Relaxed structures: Pmn21 Cu2ZnSiS4(010) on Fm-3m LiI(111)

2 cells of Cu2ZnSiS4(010) on 6 of LiI(111), with [100] along [11-2]; the film is strained by +3.8% and +0.4% in the plane and −1.4% along its normal. The learned potential PET-MAD placed the film on the substrate, for up to three pairs of terminations. DFT then relaxed up to 6 Å on each side of the interface, with the rest of the substrate held and the rest of the film rigid, and the same atoms of each slab alone.

The interface (24 Cu, 36 I, 36 Li, 48 S, 12 Si and 12 Zn atoms), relaxed in r2SCAN+rVV10:
168
Lattice="-6.3323 -3.6559 0 6.3323 -10.9678 0 0 0 51.2" pbc="T T F"
Li 4.164 -7.344 6.681
Li 2.053 -3.688 6.681
Li -0.057 -0.032 6.681
I 0.083 -12.141 7.39
I -2.028 -8.485 7.39
I -4.139 -4.829 7.39
I 4.14 -12.23 7.46
I 2.029 -8.574 7.46
I -0.082 -4.918 7.46
Li 4.114 -9.805 9.046
Li 2.003 -6.149 9.046
Li -0.108 -2.493 9.046
Li 2.184 -13.357 9.241
Li 0.074 -9.701 9.241
Li -2.037 -6.045 9.241
I 4.221 -7.313 10.833
I 2.11 -3.657 10.833
I -0.001 -0.002 10.833
I 2.108 -10.97 10.899
I -0.003 -7.314 10.899
I -2.114 -3.658 10.899
Li 0 -12.187 12.562
Li -2.111 -8.53 12.562
Li 2.111 -8.53 12.562
Li -4.221 -4.875 12.562
Li 0 -4.875 12.562
Li -2.111 -1.219 12.562
I 0 -9.749 14.286
I 4.221 -9.749 14.286
I -2.111 -6.093 14.286
I 2.111 -6.093 14.286
I -4.221 -2.437 14.286
I 0 -2.437 14.286
Li 2.111 -10.968 16.009
Li 0 -7.312 16.009
Li 4.221 -7.312 16.009
Li -2.111 -3.656 16.009
Li 2.111 -3.656 16.009
Li 0 0 16.009
I 0 -12.187 17.732
I -2.111 -8.53 17.732
I 2.111 -8.53 17.732
I -4.221 -4.875 17.732
I 0 -4.875 17.732
I -2.111 -1.219 17.732
Li 0 -9.749 19.456
Li 4.221 -9.749 19.456
Li -2.111 -6.093 19.456
Li 2.111 -6.093 19.456
Li -4.221 -2.437 19.456
Li 0 -2.437 19.456
I -2.102 -10.971 21.124
I -2.026 -3.621 21.147
I 2.089 -10.96 21.184
I -0.009 -7.35 21.166
I 2.064 -3.644 21.159
I -0.017 -0.051 21.18
Li -4.096 -4.787 22.574
Li -0.066 -12.18 22.802
Li -2.148 -8.632 22.79
Li 0.056 -4.989 22.888
Li 2.206 -8.52 22.984
Li -1.99 -1.178 23.135
I -2.222 -6.139 24.378
I -4.264 -2.514 24.395
I 2.179 -6.07 24.502
I 4.291 -9.67 24.561
I -0.025 -9.778 24.829
I -0.22 -2.513 25.349
Li -0.007 -7.158 25.494
Li 2.287 -11.044 25.591
Li -2.496 -3.944 25.79
S 0.495 -13.388 27.742
S 3.458 -11.664 27.733
S -2.657 -7.894 27.677
Cu -1.436 -2.457 27.745
S 0.346 -6.197 27.75
Cu -1.612 -9.794 28.127
Cu 1.471 -8.038 28.265
Cu -4.721 -4.27 28.27
S -2.507 -4.432 28.538
S 0.547 -10.021 28.691
Si -1.544 -6.42 28.74
Si 1.623 -11.932 28.809
Zn 4.792 -10.06 28.834
Zn 1.671 -4.536 28.826
S 3.619 -7.957 28.867
S 0.492 -2.453 28.937
Zn -3.123 -3.59 30.708
S 2.014 -12.512 30.827
Zn 0.012 -9.061 30.775
S -1.189 -6.993 30.781
Si 3.218 -7.281 30.881
Si 0.06 -1.799 30.924
S 5.292 -10.901 30.976
S 2.129 -5.411 30.961
Cu -0.017 -12.698 31.884
Cu 3.171 -10.841 31.884
S -1.227 -10.742 31.916
S 2.095 -8.816 31.911
Cu -3.183 -7.21 31.885
Cu 0.009 -5.374 31.875
S -4.369 -5.241 31.922
S -1.077 -3.346 31.909
S 0.524 -13.392 34.024
S 3.527 -11.653 34.022
S -2.642 -7.908 34.024
S 0.361 -6.169 34.022
Cu -1.587 -9.965 34.062
Cu 1.586 -8.124 34.059
Cu -4.754 -4.481 34.062
Cu -1.58 -2.64 34.059
Si 1.636 -11.85 35.048
S 0.547 -9.976 34.969
Si -1.53 -6.366 35.048
S -2.619 -4.492 34.969
Zn 4.785 -10.005 35.167
S 3.584 -7.941 35.183
Zn 1.619 -4.521 35.167
S 0.418 -2.457 35.183
S 2.001 -12.509 37.05
S -1.165 -7.026 37.05
Zn 0.037 -9.091 37.072
Zn -3.13 -3.607 37.072
Si 3.22 -7.281 37.186
Si 0.053 -1.797 37.186
S 5.297 -10.893 37.267
S 2.131 -5.41 37.267
Cu 0.002 -12.696 38.176
Cu 3.16 -10.875 38.172
S -1.223 -10.742 38.213
S 2.106 -8.82 38.212
Cu -3.164 -7.212 38.176
Cu -0.006 -5.391 38.172
S -4.389 -5.258 38.213
S -1.06 -3.336 38.212
S 0.511 -13.394 40.318
S 3.533 -11.648 40.317
S -2.655 -7.91 40.318
S 0.367 -6.164 40.317
Cu -1.584 -9.95 40.353
Cu 1.596 -8.114 40.354
Cu -4.75 -4.466 40.353
Cu -1.57 -2.63 40.354
S 0.55 -9.972 41.241
S -2.616 -4.489 41.241
Si 1.631 -11.844 41.322
Si -1.535 -6.36 41.322
Zn 4.778 -9.985 41.486
S 3.585 -7.92 41.468
Zn 1.612 -4.502 41.486
S 0.419 -2.437 41.468
S 2.022 -12.523 43.322
S -1.144 -7.039 43.322
Zn 0.073 -9.141 43.387
Zn -3.093 -3.657 43.387
Si 3.235 -7.31 43.509
Si 0.069 -1.826 43.509
S 5.306 -10.901 43.624
S 2.14 -5.417 43.624
Cu -0.143 -12.52 43.909
Cu 3.1 -10.649 43.915
Cu -3.309 -7.036 43.909
Cu -0.067 -5.165 43.915
S -1.245 -10.713 44.547
S 2.091 -8.789 44.547
S -4.411 -5.229 44.547
S -1.075 -3.305 44.547

The strained slab of Pmn21 Cu2ZnSiS4(010) alone (24 Cu, 48 S, 12 Si and 12 Zn atoms), relaxed in r2SCAN+rVV10:
96
Lattice="-6.3323 -3.6559 0 6.3323 -10.9678 0 0 0 30.24" pbc="T T F"
S 0.507 -13.375 6.691
S 3.513 -11.64 6.692
S -2.658 -7.891 6.691
S 0.347 -6.155 6.691
Cu -1.64 -9.759 7.3
Cu 1.454 -7.972 7.301
Cu -4.806 -4.275 7.299
Cu -1.712 -2.489 7.301
S 0.56 -9.997 7.62
S -2.606 -4.513 7.619
Si 1.659 -11.9 7.733
Si -1.506 -6.416 7.733
Zn 4.824 -10.069 7.856
S 3.611 -7.968 7.905
Zn 1.658 -4.585 7.856
S 0.445 -2.485 7.905
S 2.004 -12.497 9.773
Zn 0.03 -9.079 9.751
S -1.162 -7.013 9.773
Zn -3.137 -3.595 9.751
Si 3.219 -7.29 9.915
Si 0.053 -1.806 9.914
S 5.304 -10.901 9.997
S 2.138 -5.417 9.997
Cu 0.01 -12.692 10.887
Cu 3.169 -10.867 10.884
S -1.213 -10.745 10.922
S 2.094 -8.835 10.922
Cu -3.155 -7.208 10.888
Cu 0.003 -5.383 10.884
S -4.379 -5.262 10.922
S -1.072 -3.351 10.921
S 0.528 -13.402 13.028
S 3.531 -11.663 13.026
S -2.638 -7.918 13.028
S 0.365 -6.18 13.026
Cu -1.583 -9.975 13.066
Cu 1.59 -8.134 13.063
Cu -4.75 -4.491 13.066
Cu -1.576 -2.651 13.063
S 0.551 -9.987 13.973
S -2.615 -4.503 13.973
Si 1.64 -11.86 14.052
Si -1.526 -6.376 14.052
Zn 4.789 -10.015 14.171
S 3.588 -7.951 14.187
Zn 1.623 -4.531 14.171
S 0.422 -2.467 14.187
S 2.005 -12.52 16.054
Zn 0.04 -9.101 16.075
S -1.161 -7.036 16.054
Zn -3.126 -3.617 16.075
Si 3.224 -7.291 16.19
Si 0.058 -1.807 16.19
S 5.301 -10.904 16.271
S 2.135 -5.42 16.271
Cu 0.006 -12.706 17.18
Cu 3.164 -10.885 17.176
S -1.219 -10.752 17.217
S 2.11 -8.83 17.216
Cu -3.16 -7.222 17.18
Cu -0.002 -5.402 17.176
S -4.385 -5.268 17.217
S -1.056 -3.346 17.216
S 0.515 -13.405 19.322
S 3.537 -11.659 19.321
S -2.651 -7.921 19.322
S 0.37 -6.175 19.321
Cu -1.579 -9.961 19.357
Cu 1.6 -8.124 19.358
Cu -4.746 -4.477 19.357
Cu -1.566 -2.64 19.358
S 0.554 -9.983 20.245
S -2.612 -4.499 20.245
Si 1.635 -11.854 20.326
Si -1.531 -6.37 20.326
Zn 4.782 -9.996 20.49
S 3.589 -7.931 20.472
Zn 1.616 -4.512 20.49
S 0.423 -2.447 20.472
S 2.026 -12.533 22.326
S -1.14 -7.05 22.326
Zn 0.077 -9.151 22.391
Zn -3.09 -3.667 22.391
Si 3.239 -7.321 22.513
Si 0.073 -1.837 22.513
S 5.31 -10.911 22.628
S 2.144 -5.427 22.628
Cu -0.139 -12.53 22.912
Cu 3.104 -10.659 22.919
Cu -3.305 -7.046 22.912
Cu -0.063 -5.175 22.919
S -1.241 -10.724 23.55
S 2.095 -8.8 23.551
S -4.407 -5.24 23.55
S -1.071 -3.316 23.551

The interface (24 Cu, 36 I, 36 Li, 48 S, 12 Si and 12 Zn atoms), relaxed in r2SCAN+rVV10:
168
Lattice="-6.3323 -3.6559 0 6.3323 -10.9678 0 0 0 53.76" pbc="T T F"
I 3.728 -12.458 6.854
I 1.617 -8.802 6.854
I -0.494 -5.146 6.854
Li 3.564 -10.111 8.189
Li 1.453 -6.455 8.189
Li -0.657 -2.799 8.189
Li 2.257 -13.313 8.942
Li 0.147 -9.657 8.942
Li -1.964 -6.001 8.942
I -2.096 -10.964 10.105
I -4.207 -7.308 10.105
I -6.317 -3.652 10.105
I 2.115 -10.961 10.469
I 0.004 -7.305 10.469
I -2.107 -3.649 10.469
Li -0.091 -12.235 11.901
Li -2.202 -8.579 11.901
Li -4.313 -4.923 11.901
Li 4.312 -12.126 12.033
Li 2.201 -8.47 12.033
Li 0.091 -4.814 12.033
I 0 -9.749 13.708
I 4.221 -9.749 13.708
I -2.111 -6.093 13.708
I 2.111 -6.093 13.708
I -4.221 -2.437 13.708
I 0 -2.437 13.708
Li 2.111 -10.968 15.432
Li 0 -7.312 15.432
Li 4.221 -7.312 15.432
Li -2.111 -3.656 15.432
Li 2.111 -3.656 15.432
Li 0 0 15.432
I 0 -12.187 17.155
I -2.111 -8.53 17.155
I 2.111 -8.53 17.155
I -4.221 -4.875 17.155
I 0 -4.875 17.155
I -2.111 -1.219 17.155
Li 0 -9.749 18.879
Li 4.221 -9.749 18.879
Li -2.111 -6.093 18.879
Li 2.111 -6.093 18.879
Li -4.221 -2.437 18.879
Li 0 -2.437 18.879
I 2.111 -10.968 20.602
I 0 -7.312 20.602
I 4.221 -7.312 20.602
I -2.111 -3.656 20.602
I 2.111 -3.656 20.602
I 0 0 20.602
Li -0.08 -12.214 22.299
Li 2.215 -8.618 22.327
Li -2.133 -8.541 22.299
Li -4.291 -4.93 22.302
Li -0.028 -4.734 22.327
Li -2.014 -1.162 22.391
I -4.218 -2.434 23.792
I 0.028 -9.682 23.908
I -2.042 -6.097 23.906
I 4.178 -9.797 24.139
I -0.069 -2.45 24.139
I 2.274 -5.997 24.601
Li 1.946 -11.094 25.404
Li 0.012 -7.298 25.437
Li -2.312 -3.737 25.42
Li -5.992 -3.464 25.775
Li -1.579 -10.422 26.28
Li -3.483 -7.114 26.273
I 0.292 -12.131 27.234
I -4.037 -4.652 27.242
I -1.289 -8.047 27.655
S 1.407 -10.29 30.102
S 4.366 -8.565 30.089
S -1.746 -4.827 30.084
S 1.238 -3.126 30.096
Cu -0.774 -6.777 30.498
Cu 2.419 -12.187 30.643
Cu 5.51 -10.387 30.635
Cu 2.342 -4.947 30.685
S 1.408 -6.94 31.012
S -1.711 -1.45 30.984
Si -0.615 -3.362 31.138
Zn -0.626 -10.655 31.228
Si 2.531 -8.818 31.158
Zn -3.776 -5.175 31.209
S -1.845 -8.574 31.315
S -5.002 -3.077 31.267
Zn 4.08 -11.498 33.117
Zn 0.9 -6.01 33.136
S 2.892 -9.429 33.184
S -0.28 -3.944 33.178
Si 0.936 -13.365 33.279
Si -2.234 -7.88 33.308
S -0.145 -11.491 33.365
S -3.311 -6.002 33.363
Cu 0.883 -9.628 34.271
Cu 4.06 -7.786 34.27
S -0.334 -7.678 34.309
S 2.969 -5.765 34.31
Cu -2.286 -4.14 34.271
Cu 0.896 -2.304 34.266
S -3.501 -2.19 34.294
S -0.19 -0.279 34.294
Cu 2.464 -12.388 36.449
Cu 5.637 -10.547 36.446
S 1.409 -10.331 36.411
S 4.412 -8.592 36.41
Cu -0.703 -6.904 36.449
Cu 2.471 -5.063 36.446
S -1.758 -4.847 36.411
S 1.246 -3.108 36.41
Si 2.521 -8.789 37.435
S 1.432 -6.915 37.356
Si -0.645 -3.305 37.435
S -1.734 -1.432 37.356
Zn -0.662 -10.6 37.554
S -1.863 -8.536 37.571
Zn -3.828 -5.116 37.554
S -5.029 -3.052 37.571
S 2.886 -9.449 39.437
S -0.28 -3.965 39.437
Zn 4.088 -11.514 39.459
Zn 0.921 -6.03 39.459
Si 0.938 -13.36 39.573
Si -2.228 -7.876 39.573
S -0.151 -11.488 39.654
S -3.317 -6.005 39.654
Cu 0.887 -9.635 40.563
Cu 4.045 -7.814 40.56
S -0.338 -7.681 40.601
S 2.991 -5.759 40.599
Cu -2.279 -4.151 40.563
Cu 0.879 -2.33 40.56
S -3.504 -2.197 40.601
S -0.175 -0.275 40.599
Cu 2.467 -12.373 42.74
Cu 5.647 -10.537 42.741
S 1.396 -10.333 42.705
S 4.418 -8.587 42.704
Cu -0.699 -6.889 42.74
Cu 2.481 -5.053 42.741
S -1.77 -4.849 42.705
S 1.251 -3.104 42.704
S 1.435 -6.911 43.629
S -1.731 -1.428 43.629
Si 2.516 -8.783 43.709
Si -0.651 -3.299 43.709
Zn -0.669 -10.58 43.873
S -1.862 -8.515 43.855
Zn -3.835 -5.096 43.873
S -5.028 -3.032 43.855
S 2.907 -9.462 45.709
S -0.259 -3.978 45.709
Zn 4.124 -11.564 45.774
Zn 0.958 -6.08 45.774
Si 0.954 -13.389 45.897
Si -2.212 -7.905 45.897
S -0.141 -11.496 46.011
S -3.307 -6.012 46.011
Cu 0.742 -9.459 46.296
Cu 3.985 -7.588 46.303
Cu -2.424 -3.975 46.296
Cu 0.818 -2.104 46.303
S -0.36 -7.652 46.934
S 2.975 -5.728 46.934
S -3.526 -2.168 46.934
S -0.191 -0.245 46.934
